Relaxed structures from a DFT study of Ga on Ge's site at the 30° Shockley partial in Ge (Fd-3m)

They can include metastable forms and reference structures, such as a clean host or a free molecule. Learned potentials proposed many of the starting structures, and made any amorphous part.

The defect in the dipole's cell (GaGe575, charge -1), relaxed in r2SCAN:
576
Lattice="21.4749 -19.7064 0.976 20.3655 19.7064 -0.8394 0 0 16.0607" pbc="T T T"
Ge 12.512 9.423 -0.34
Ge 28.775 10.25 -0.286
Ge 17.23 6.149 -0.16
Ge 26.492 6.962 -0.193
Ge 26.478 9.413 -0.198
Ge 14.85 10.233 -0.216
Ge 14.885 12.704 -0.19
Ge 21.943 2.863 -0.052
Ge 17.281 3.691 -0.093
Ge 24.248 3.681 -0.087
Ge 24.188 6.131 -0.136
Ge 19.552 6.964 -0.129
Ge 19.534 9.424 -0.139
Ge 21.865 10.22 -0.136
Ge 21.848 12.683 -0.103
Ge 17.227 13.512 -0.118
Ge 24.165 13.506 -0.136
Ge 24.202 15.964 -0.073
Ge 17.283 15.975 -0.045
Ge 19.621 16.814 -0.023
Ge 19.746 -0.415 0.086
Ge 15.199 0.406 0.073
Ge 22.044 0.407 0.063
Ge 12.934 -0.43 0.153
Ge 12.968 -2.901 0.286
Ge 26.891 -2.864 0.267
Ge 29.33 -6.949 0.425
Ge 10.745 -6.304 0.459
Ge 31.665 -6.091 0.527
Ge 10.74 -3.898 0.459
Ge 31.669 -3.594 0.465
Ge 8.407 -7.024 0.586
Ge 6.138 -2.899 0.703
Ge 34.041 -2.834 0.88
Ge 6.202 -0.412 0.878
Ge 3.946 0.428 0.977
Ge 41.293 -0.422 1.109
Ge 39.009 0.419 1.173
Ge 4.232 2.886 1.203
Ge 34.263 -0.385 1.349
Ge 6.601 3.688 1.282
Ge 6.648 6.155 1.368
Ge 34.562 3.769 1.496
Ge 34.584 6.208 1.539
Ge 8.997 6.94 1.58
Ge 11.347 10.269 1.641
Ge 32.257 3 1.718
Ge 13.714 6.137 1.746
Ge 29.954 7.011 1.671
Ge 29.94 9.45 1.696
Ge 9.598 -0.656 1.794
Ge 11.434 2.809 1.753
Ge 13.754 3.671 1.832
Ge 27.662 6.157 1.806
Ge 16.042 6.96 1.83
Ge 16.028 9.426 1.802
Ge 25.301 10.213 1.806
Ge 18.461 2.866 1.939
Ge 25.416 2.867 1.927
Ge 20.772 3.691 1.943
Ge 27.709 3.703 1.859
Ge 20.72 6.148 1.892
Ge 23.035 6.972 1.859
Ge 22.991 9.419 1.884
Ge 18.356 10.224 1.872
Ge 18.387 12.69 1.889
Ge 25.306 12.667 1.854
Ge 20.713 13.523 1.922
Ge 30.091 -0.393 2.018
Ge 25.553 0.412 2.017
Ge 20.749 15.977 1.972
Ge 23.074 16.805 1.96
Ge 16.287 -0.419 2.134
Ge 23.252 -0.416 2.06
Ge 11.747 0.381 2.134
Ge 18.586 0.411 2.091
Ge 18.764 -16.814 2.193
Ge 21.087 -15.985 2.172
Ge 21.138 -13.526 2.247
Ge 21.068 -3.688 2.209
Ge 16.42 -2.875 2.225
Ge 23.381 -2.87 2.213
Ge 16.525 -12.686 2.306
Ge 23.465 -12.707 2.264
Ge 16.525 -10.236 2.332
Ge 23.481 -10.246 2.296
Ge 18.836 -9.418 2.292
Ge 25.81 -9.432 2.344
Ge 18.813 -6.963 2.279
Ge 25.799 -6.968 2.323
Ge 14.17 -6.166 2.346
Ge 21.126 -6.145 2.268
Ge 14.127 -3.711 2.292
Ge 28.086 -3.681 2.319
Ge 28.128 -6.147 2.404
Ge 9.579 -3.013 2.433
Ge 30.406 -2.82 2.398
Ge 32.241 0.643 2.357
Ge 30.494 -10.279 2.51
Ge 11.893 -9.461 2.456
Ge 11.88 -7.022 2.48
Ge 32.846 -6.95 2.571
Ge 7.245 -6.223 2.612
Ge 7.275 -3.783 2.656
Ge 35.196 -6.167 2.783
Ge 7.577 0.375 2.801
Ge 35.242 -3.699 2.869
Ge 37.612 -2.898 2.948
Ge 2.831 -0.428 2.978
Ge 0.547 0.417 3.039
Ge 37.895 -0.439 3.174
Ge 35.639 0.399 3.272
Ge 7.801 2.824 3.271
Ge 35.698 2.885 3.449
Ge 10.178 6.081 3.624
Ge 33.428 7.012 3.566
Ge 10.172 3.584 3.686
Ge 31.097 3.886 3.692
Ge 31.089 6.293 3.691
Ge 12.512 6.939 3.726
Ge 12.517 9.424 3.68
Ge 28.779 10.233 3.733
Ge 26.498 6.971 3.821
Ge 26.465 9.423 3.815
Ge 14.854 10.238 3.803
Ge 14.88 12.711 3.831
Ge 14.947 2.85 3.884
Ge 28.867 2.892 3.864
Ge 17.267 3.677 3.924
Ge 24.252 3.692 3.931
Ge 17.22 6.133 3.854
Ge 24.189 6.148 3.876
Ge 19.528 6.974 3.881
Ge 19.55 9.426 3.864
Ga 21.844 10.233 3.869
Ge 21.86 12.665 3.901
Ge 17.223 13.512 3.899
Ge 24.157 13.521 3.87
Ge 24.232 15.973 3.935
Ge 28.905 0.42 3.998
Ge 21.95 2.866 3.959
Ge 17.272 15.975 3.982
Ge 19.609 16.807 4.002
Ge 19.795 -0.411 4.088
Ge 26.64 -0.415 4.078
Ge 15.07 0.399 4.122
Ge 22.093 0.412 4.065
Ge 22.219 -16.817 4.172
Ge 17.635 -15.979 4.226
Ge 24.559 -15.987 4.196
Ge 17.594 -3.694 4.233
Ge 24.56 -3.695 4.245
Ge 19.896 -2.867 4.205
Ge 12.764 -0.459 4.232
Ge 17.671 -13.522 4.293
Ge 24.619 -13.526 4.275
Ge 19.986 -12.701 4.265
Ge 26.959 -12.715 4.341
Ge 19.993 -10.242 4.296
Ge 15.366 -9.421 4.35
Ge 22.313 -9.425 4.3
Ge 15.344 -6.971 4.342
Ge 22.292 -6.967 4.285
Ge 24.615 -6.153 4.314
Ge 17.65 -6.148 4.288
Ge 12.968 -2.906 4.309
Ge 26.875 -2.863 4.285
Ge 13.067 -10.264 4.432
Ge 26.986 -10.245 4.366
Ge 29.336 -6.949 4.439
Ge 29.326 -9.433 4.488
Ge 10.694 -6.177 4.484
Ge 31.675 -6.096 4.538
Ge 10.68 -3.714 4.491
Ge 31.688 -3.601 4.474
Ge 8.402 -7.025 4.601
Ge 6.186 -2.921 4.708
Ge 6.403 -0.457 4.824
Ge 34.079 -2.858 4.876
Ge 4.098 0.407 4.941
Ge 32.312 0.637 4.924
Ge 41.227 -0.427 5.172
Ge 38.942 0.415 5.246
Ge 4.255 2.876 5.207
Ge 34.449 -0.423 5.254
Ge 6.616 3.678 5.277
Ge 6.658 6.149 5.373
Ge 34.585 3.777 5.477
Ge 34.591 6.214 5.548
Ge 32.29 2.99 5.598
Ge 9.003 6.938 5.59
Ge 29.949 7.017 5.739
Ge 29.94 9.454 5.736
Ge 11.346 10.27 5.657
Ge 11.403 2.792 5.784
Ge 13.703 6.125 5.767
Ge 27.656 6.16 5.825
Ge 16.034 6.952 5.842
Ge 16.025 9.42 5.827
Ge 22.986 9.413 5.847
Ge 25.297 10.21 5.845
Ge 30.266 -0.367 5.925
Ge 18.465 2.866 5.949
Ge 25.41 2.868 5.948
Ge 13.736 3.653 5.852
Ge 27.702 3.706 5.869
Ge 20.721 6.148 5.886
Ge 23.036 6.969 5.894
Ge 18.355 10.219 5.852
Ge 18.392 12.684 5.898
Ge 25.299 12.663 5.857
Ge 20.718 13.524 5.897
Ge 20.775 3.691 5.954
Ge 20.758 15.977 5.993
Ge 23.085 16.807 5.961
Ge 16.325 -0.42 6.099
Ge 23.224 -0.417 6.108
Ge 18.614 0.412 6.073
Ge 25.515 0.413 6.081
Ge 18.753 -16.817 6.218
Ge 21.079 -15.984 6.195
Ge 21.065 -3.69 6.227
Ge 16.425 -2.876 6.232
Ge 23.376 -2.871 6.231
Ge 21.133 -13.525 6.266
Ge 16.531 -12.682 6.315
Ge 23.46 -12.702 6.282
Ge 16.526 -10.233 6.346
Ge 23.481 -10.24 6.312
Ge 18.837 -9.417 6.309
Ge 18.811 -6.963 6.299
Ge 25.807 -6.96 6.337
Ge 21.123 -6.146 6.286
Ge 14.134 -3.715 6.313
Ge 28.103 -3.663 6.328
Ge 11.572 0.355 6.257
Ge 11.894 -9.465 6.443
Ge 25.812 -9.426 6.361
Ge 11.884 -7.028 6.442
Ge 14.176 -6.168 6.354
Ge 28.139 -6.134 6.414
Ge 30.438 -2.803 6.398
Ge 30.494 -10.281 6.525
Ge 32.84 -6.949 6.592
Ge 7.238 -6.229 6.632
Ge 9.546 -3.003 6.583
Ge 7.252 -3.791 6.703
Ge 35.187 -6.161 6.808
Ge 35.228 -3.69 6.905
Ge 2.899 -0.426 6.936
Ge 7.391 0.413 6.928
Ge 37.59 -2.888 6.974
Ge 0.613 0.417 7.009
Ge 37.744 -0.418 7.24
Ge 9.527 -0.65 7.258
Ge 7.764 2.846 7.306
Ge 35.442 0.448 7.357
Ge 35.655 2.915 7.473
Ge 10.167 6.085 7.644
Ge 33.432 7.012 7.58
Ge 10.153 3.59 7.708
Ge 31.156 3.7 7.69
Ge 31.138 6.163 7.696
Ge 12.505 6.939 7.742
Ge 12.511 9.423 7.696
Ge 26.492 6.962 7.841
Ge 26.477 9.414 7.829
Ge 14.849 10.234 7.818
Ge 28.774 10.251 7.753
Ge 14.885 12.704 7.841
Ge 29.073 0.446 7.949
Ge 14.966 2.855 7.895
Ge 28.867 2.893 7.872
Ge 17.281 3.69 7.935
Ge 17.229 6.149 7.865
Ge 24.188 6.131 7.893
Ge 19.552 6.964 7.89
Ge 19.533 9.424 7.871
Ge 21.864 10.221 7.875
Ge 21.848 12.683 7.905
Ge 17.227 13.512 7.901
Ge 24.164 13.505 7.881
Ge 21.943 2.862 7.975
Ge 24.248 3.681 7.953
Ge 17.283 15.975 7.986
Ge 24.203 15.964 7.952
Ge 19.621 16.814 8.011
Ge 19.746 -0.415 8.116
Ge 26.765 -0.412 8.059
Ge 15.199 0.406 8.103
Ge 22.044 0.407 8.093
Ge 22.235 -16.817 8.18
Ge 17.614 -15.982 8.246
Ge 24.573 -15.99 8.2
Ge 17.585 -3.692 8.25
Ge 19.888 -2.87 8.222
Ge 12.934 -0.43 8.184
Ge 17.661 -13.523 8.311
Ge 24.626 -13.528 8.283
Ge 19.98 -12.702 8.283
Ge 19.994 -10.243 8.312
Ge 22.314 -9.424 8.316
Ge 22.298 -6.964 8.299
Ge 17.639 -6.148 8.305
Ge 24.622 -6.148 8.327
Ge 24.567 -3.688 8.257
Ge 12.968 -2.901 8.317
Ge 26.891 -2.864 8.296
Ge 26.966 -12.723 8.351
Ge 26.987 -10.251 8.379
Ge 13.05 -10.247 8.447
Ge 15.361 -9.428 8.366
Ge 15.333 -6.977 8.36
Ge 29.324 -9.434 8.502
Ge 29.33 -6.949 8.455
Ge 10.745 -6.304 8.49
Ge 10.74 -3.898 8.489
Ge 31.669 -3.595 8.495
Ge 8.407 -7.024 8.612
Ge 31.665 -6.092 8.557
Ge 6.139 -2.899 8.731
Ge 34.042 -2.834 8.909
Ge 6.202 -0.413 8.908
Ge 3.946 0.427 9.007
Ge 41.293 -0.422 9.144
Ge 39.009 0.419 9.203
Ge 4.232 2.885 9.234
Ge 6.601 3.687 9.313
Ge 34.263 -0.385 9.379
Ge 6.648 6.154 9.399
Ge 34.563 3.768 9.525
Ge 34.585 6.207 9.569
Ge 8.997 6.94 9.611
Ge 32.258 2.999 9.747
Ge 29.958 7.01 9.702
Ge 29.948 9.45 9.726
Ge 11.344 10.269 9.673
Ge 9.598 -0.656 9.825
Ge 11.435 2.81 9.784
Ge 13.715 6.138 9.777
Ge 27.666 6.155 9.834
Ge 16.033 9.425 9.837
Ge 25.313 10.222 9.847
Ge 13.755 3.672 9.862
Ge 27.711 3.7 9.89
Ge 20.714 6.141 9.91
Ge 16.044 6.96 9.857
Ge 23.03 6.956 9.9
Ge 22.998 9.412 9.889
Ge 18.365 10.234 9.879
Ge 18.378 12.697 9.916
Ge 25.309 12.673 9.872
Ge 20.707 13.512 9.927
Ge 30.091 -0.394 10.047
Ge 25.554 0.406 10.049
Ge 18.46 2.866 9.967
Ge 25.419 2.86 9.958
Ge 20.773 3.685 9.971
Ge 20.752 15.972 10.008
Ge 23.075 16.803 9.986
Ge 23.253 -0.417 10.09
Ge 18.587 0.411 10.121
Ge 18.764 -16.815 10.224
Ge 21.087 -15.985 10.203
Ge 21.068 -3.689 10.239
Ge 23.381 -2.871 10.243
Ge 16.287 -0.418 10.164
Ge 11.747 0.382 10.164
Ge 21.138 -13.527 10.278
Ge 16.526 -12.686 10.336
Ge 23.464 -12.708 10.294
Ge 23.48 -10.246 10.326
Ge 18.837 -9.418 10.322
Ge 18.813 -6.963 10.309
Ge 21.126 -6.145 10.298
Ge 14.129 -3.71 10.322
Ge 28.086 -3.682 10.349
Ge 16.421 -2.874 10.255
Ge 16.526 -10.236 10.362
Ge 25.809 -9.433 10.374
Ge 25.799 -6.969 10.353
Ge 14.172 -6.165 10.377
Ge 28.128 -6.148 10.434
Ge 30.406 -2.821 10.428
Ge 32.241 0.642 10.387
Ge 30.491 -10.279 10.542
Ge 11.899 -9.461 10.488
Ge 11.881 -7.022 10.51
Ge 9.579 -3.013 10.464
Ge 32.844 -6.95 10.602
Ge 7.252 -6.222 10.641
Ge 7.274 -3.782 10.685
Ge 35.195 -6.166 10.813
Ge 7.576 0.373 10.832
Ge 35.24 -3.698 10.9
Ge 37.61 -2.898 10.977
Ge 2.83 -0.429 11.008
Ge 0.547 0.417 11.071
Ge 37.895 -0.438 11.204
Ge 35.638 0.399 11.303
Ge 7.801 2.822 11.302
Ge 35.698 2.885 11.479
Ge 33.43 7.012 11.597
Ge 10.172 3.583 11.716
Ge 31.1 3.885 11.722
Ge 10.177 6.081 11.655
Ge 31.093 6.291 11.721
Ge 12.517 9.424 11.71
Ge 12.512 6.939 11.756
Ge 26.477 9.419 11.845
Ge 14.856 10.24 11.833
Ge 28.789 10.234 11.763
Ge 14.951 2.856 11.915
Ge 28.87 2.889 11.895
Ge 17.221 6.143 11.884
Ge 24.198 6.139 11.906
Ge 19.545 6.958 11.912
Ge 26.505 6.967 11.852
Ge 19.527 9.418 11.895
Ge 21.85 10.231 11.899
Ge 14.877 12.713 11.861
Ge 21.857 12.691 11.929
Ge 17.219 13.515 11.929
Ge 24.178 13.509 11.9
Ge 28.906 0.418 12.028
Ge 21.951 2.864 11.99
Ge 17.274 3.682 11.954
Ge 24.255 3.683 11.962
Ge 17.269 15.978 12.012
Ge 24.223 15.969 11.965
Ge 19.608 16.805 12.032
Ge 19.795 -0.412 12.119
Ge 26.642 -0.42 12.109
Ge 22.094 0.41 12.095
Ge 22.219 -16.817 12.203
Ge 24.559 -15.987 12.226
Ge 19.897 -2.867 12.235
Ge 15.074 0.403 12.152
Ge 17.635 -15.979 12.257
Ge 17.671 -13.522 12.324
Ge 24.619 -13.526 12.305
Ge 19.986 -12.701 12.295
Ge 19.993 -10.242 12.327
Ge 22.313 -9.426 12.33
Ge 22.292 -6.968 12.316
Ge 24.614 -6.154 12.344
Ge 17.651 -6.147 12.318
Ge 17.595 -3.693 12.263
Ge 24.56 -3.696 12.276
Ge 12.97 -2.903 12.339
Ge 26.876 -2.867 12.315
Ge 12.767 -0.455 12.263
Ge 26.958 -12.715 12.372
Ge 26.984 -10.245 12.397
Ge 15.37 -9.421 12.38
Ge 15.346 -6.971 12.372
Ge 13.073 -10.264 12.462
Ge 29.323 -9.433 12.519
Ge 29.334 -6.949 12.469
Ge 10.698 -6.176 12.515
Ge 10.682 -3.712 12.522
Ge 31.687 -3.601 12.504
Ge 8.404 -7.024 12.631
Ge 31.674 -6.095 12.568
Ge 6.182 -2.929 12.738
Ge 34.077 -2.857 12.907
Ge 6.398 -0.462 12.854
Ge 4.097 0.405 12.971
Ge 32.312 0.637 12.954
Ge 41.228 -0.428 13.203
Ge 4.254 2.875 13.237
Ge 34.449 -0.423 13.285
Ge 38.942 0.414 13.277
Ge 6.615 3.678 13.307
Ge 6.657 6.148 13.403
Ge 34.586 3.777 13.508
Ge 32.291 2.989 13.629
Ge 34.592 6.214 13.579
Ge 9.002 6.938 13.62
Ge 11.344 10.271 13.686
Ge 11.404 2.793 13.814
Ge 13.704 6.126 13.797
Ge 29.953 7.016 13.768
Ge 29.947 9.453 13.766
Ge 13.738 3.654 13.883
Ge 27.705 3.703 13.898
Ge 20.717 6.142 13.928
Ge 27.66 6.157 13.858
Ge 16.037 6.952 13.876
Ge 23.032 6.955 13.914
Ge 16.031 9.419 13.852
Ge 22.997 9.411 13.902
Ge 18.365 10.228 13.906
Ge 25.312 10.219 13.866
Ge 18.383 12.691 13.931
Ge 25.304 12.67 13.9
Ge 30.266 -0.367 13.956
Ge 18.465 2.867 13.981
Ge 25.414 2.861 13.978
Ge 20.776 3.686 13.986
Ge 20.712 13.51 13.952
Ge 20.761 15.971 14.018
Ge 23.086 16.804 13.995
Ge 16.325 -0.419 14.13
Ge 23.225 -0.418 14.139
Ge 18.615 0.412 14.104
Ge 25.517 0.408 14.111
Ge 18.753 -16.817 14.248
Ge 21.078 -15.983 14.226
Ge 21.133 -13.524 14.297
Ge 16.532 -12.682 14.346
Ge 23.459 -12.702 14.313
Ge 23.48 -10.24 14.343
Ge 18.838 -9.417 14.34
Ge 18.811 -6.963 14.329
Ge 21.124 -6.146 14.317
Ge 14.135 -3.714 14.343
Ge 21.065 -3.69 14.257
Ge 16.426 -2.875 14.262
Ge 23.376 -2.872 14.261
Ge 11.573 0.356 14.287
Ge 16.528 -10.233 14.378
Ge 25.811 -9.426 14.392
Ge 25.806 -6.96 14.368
Ge 14.178 -6.167 14.384
Ge 28.139 -6.135 14.445
Ge 28.103 -3.664 14.36
Ge 30.437 -2.803 14.429
Ge 11.9 -9.465 14.472
Ge 11.886 -7.028 14.473
Ge 30.493 -10.281 14.554
Ge 32.839 -6.949 14.622
Ge 9.546 -3.002 14.613
Ge 7.244 -6.228 14.664
Ge 7.252 -3.791 14.735
Ge 35.185 -6.16 14.84
Ge 35.226 -3.689 14.935
Ge 37.587 -2.888 15.005
Ge 2.899 -0.427 14.966
Ge 0.614 0.419 15.038
Ge 7.39 0.411 14.957
Ge 9.527 -0.649 15.288
Ge 37.743 -0.418 15.27
Ge 7.764 2.844 15.335
Ge 35.441 0.448 15.387
Ge 35.655 2.915 15.504
Ge 33.432 7.012 15.611
Ge 10.153 3.59 15.738
Ge 31.156 3.7 15.72
Ge 10.167 6.084 15.674
Ge 31.138 6.164 15.728
Ge 12.505 6.939 15.773
Ge 14.967 2.855 15.927
Ge 28.867 2.893 15.904
Ge 29.073 0.446 15.98
Ge 26.765 -0.412 16.09
Ge 22.235 -16.816 16.209
Ge 24.573 -15.989 16.23
Ge 17.614 -15.982 16.277
Ge 17.661 -13.523 16.342
Ge 24.626 -13.527 16.313
Ge 19.98 -12.702 16.314
Ge 19.994 -10.243 16.343
Ge 22.314 -9.424 16.347
Ge 22.298 -6.964 16.33
Ge 17.639 -6.148 16.335
Ge 17.586 -3.692 16.28
Ge 24.567 -3.688 16.288
Ge 19.888 -2.87 16.252
Ge 26.966 -12.722 16.381
Ge 26.987 -10.25 16.409
Ge 15.361 -9.428 16.396
Ge 15.333 -6.977 16.39
Ge 24.621 -6.148 16.358
Ge 13.051 -10.246 16.479
Ge 29.325 -9.434 16.533
